Relaxed surfaces of Zr3Co (Cmcm)

Miller indices refer to the conventional cell with roughly a = 3.2 Å, b = 10.7 Å, c = 8.7 Å. A slab's termination, or an adsorbate's site, needn't be the most stable one. Unless it was free, the lattice is the bulk crystal's, which may come from another functional.

A (010) slab (6 Co and 18 Zr atoms), relaxed in PBEsol:
24
Lattice="3.2278 0 0 0 8.9262 0 0 0 29.0652" pbc="T T F"
Zr 0 2.232 7.683
Zr 1.614 4.977 8.07
Zr 1.614 8.412 8.07
Co 0 6.695 8.939
Co 1.614 2.232 9.503
Zr 0 0.462 10.479
Zr 0 4.001 10.479
Zr 1.614 6.695 10.988
Zr 1.614 2.232 12.779
Zr 0 4.953 13.316
Zr 0 8.436 13.316
Co 1.614 6.695 14.229
Co 0 2.232 14.837
Zr 1.614 0.49 15.749
Zr 1.614 3.973 15.749
Zr 0 6.695 16.286
Zr 0 2.232 18.077
Zr 1.614 4.925 18.587
Zr 1.614 8.464 18.587
Co 0 6.695 19.562
Co 1.614 2.232 20.127
Zr 0 0.514 20.995
Zr 0 3.949 20.995
Zr 1.614 6.695 21.382

A (041) slab (10 Co and 30 Zr atoms), relaxed in PBEsol:
40
Lattice="3.2278 0 0 1.6139 18.6171 0 0 0 29.7534" pbc="T T F"
Zr 1.614 13.746 7.767
Zr 3.228 11.407 8.841
Co 3.228 14.494 9.422
Zr 3.228 8.153 9.84
Zr 1.614 16.318 9.864
Zr 1.614 5.418 10.191
Co 1.614 10.024 10.225
Zr 1.614 13.061 10.883
Zr 3.228 2.902 11.327
Co 3.228 5.936 11.951
Zr 3.228 10.618 12.179
Zr 1.614 18.236 12.239
Zr 1.614 7.905 12.43
Zr 3.228 15.523 12.466
Co 1.614 1.582 12.699
Zr 1.614 4.546 13.394
Zr 1.614 12.975 13.849
Co 1.614 15.999 14.512
Zr 3.228 2.096 14.638
Zr 3.228 17.945 14.841
Zr 1.614 9.66 14.913
Zr 3.228 6.892 15.115
Co 3.228 11.606 15.241
Zr 3.228 14.63 15.905
Zr 1.614 4.442 16.359
Co 1.614 7.406 17.055
Zr 1.614 1.083 17.324
Zr 1.614 12.082 17.287
Zr 3.228 9.369 17.515
Zr 1.614 16.987 17.574
Co 3.228 3.052 17.802
Zr 3.228 6.086 18.426
Zr 3.228 14.544 18.87
Co 3.228 17.581 19.528
Zr 1.614 3.569 19.563
Zr 3.228 0.835 19.913
Zr 3.228 11.287 19.89
Co 1.614 13.11 20.332
Zr 1.614 16.198 20.913
Zr 3.228 13.859 21.986

A (001) slab (4 Co and 12 Zr atoms), relaxed in PBEsol:
16
Lattice="3.2278 0 0 1.6139 5.2809 0 0 0 31.8702" pbc="T T F"
Zr 3.228 1.516 7.747
Co 1.614 2.427 9.238
Zr 3.228 4.543 9.208
Zr 3.228 1.402 10.986
Zr 1.614 3.855 11.943
Zr 1.614 0.893 13.713
Co 3.228 2.931 13.678
Zr 1.614 3.858 15.44
Zr 3.228 1.423 16.431
Co 1.614 2.35 18.192
Zr 3.228 4.388 18.157
Zr 3.228 1.426 19.928
Zr 1.614 3.879 20.885
Co 3.228 2.853 22.632
Zr 1.614 0.737 22.662
Zr 1.614 3.765 24.123

A (023) slab (8 Co and 24 Zr atoms), relaxed in PBEsol:
32
Lattice="3.2278 0 0 1.6139 18.1843 0 0 0 24.3574" pbc="T T F"
Co 3.228 5.729 7.642
Zr 1.614 0.902 8.118
Zr 3.228 10.179 8.175
Zr 3.228 15.734 8.23
Zr 1.614 12.762 8.506
Zr 1.614 4.055 8.602
Zr 1.614 7.279 8.728
Co 1.614 17.49 9.034
Co 1.615 10.104 10.019
Zr 3.228 2.131 10.566
Zr 3.228 5.515 10.686
Zr 1.613 14.795 10.656
Zr 3.228 11.925 10.988
Zr 3.228 17.411 11.064
Zr 3.228 8.467 11.222
Co 1.614 3.834 11.693
Co 3.228 14.788 12.665
Zr 1.614 10.155 13.135
Zr 1.614 1.212 13.293
Zr 1.614 6.698 13.37
Zr 3.228 3.828 13.701
Zr 1.614 13.108 13.672
Zr 1.614 16.491 13.792
Co 3.227 8.519 14.338
Co 3.228 1.133 15.323
Zr 3.228 11.344 15.63
Zr 3.228 14.568 15.755
Zr 3.227 5.861 15.851
Zr 1.614 2.888 16.128
Zr 1.613 8.444 16.182
Zr 3.228 17.721 16.24
Co 1.614 12.894 16.715

A (021) slab (6 Co and 18 Zr atoms), relaxed in PBEsol:
24
Lattice="3.2278 0 0 1.6139 10.3714 0 0 0 29.3779" pbc="T T F"
Zr 1.614 7.595 7.786
Zr 3.228 0.234 9.215
Co 3.228 8.73 9.206
Zr 3.228 5.579 9.403
Zr 1.614 7.722 10.975
Zr 3.228 2.673 11.082
Co 1.614 4.673 11.123
Zr 1.614 0.101 11.935
Zr 3.228 5.677 12.84
Zr 1.614 3.035 13.687
Co 3.228 1.082 13.798
Zr 1.614 8.364 13.884
Zr 1.614 0.087 15.494
Co 3.228 7.369 15.58
Zr 1.614 5.416 15.691
Zr 3.228 2.774 16.538
Zr 1.614 8.35 17.443
Co 1.614 3.778 18.255
Zr 3.228 5.778 18.296
Zr 1.614 0.73 18.403
Zr 3.228 2.872 19.974
Zr 3.228 8.217 20.163
Co 1.614 10.093 20.172
Zr 1.614 0.856 21.592
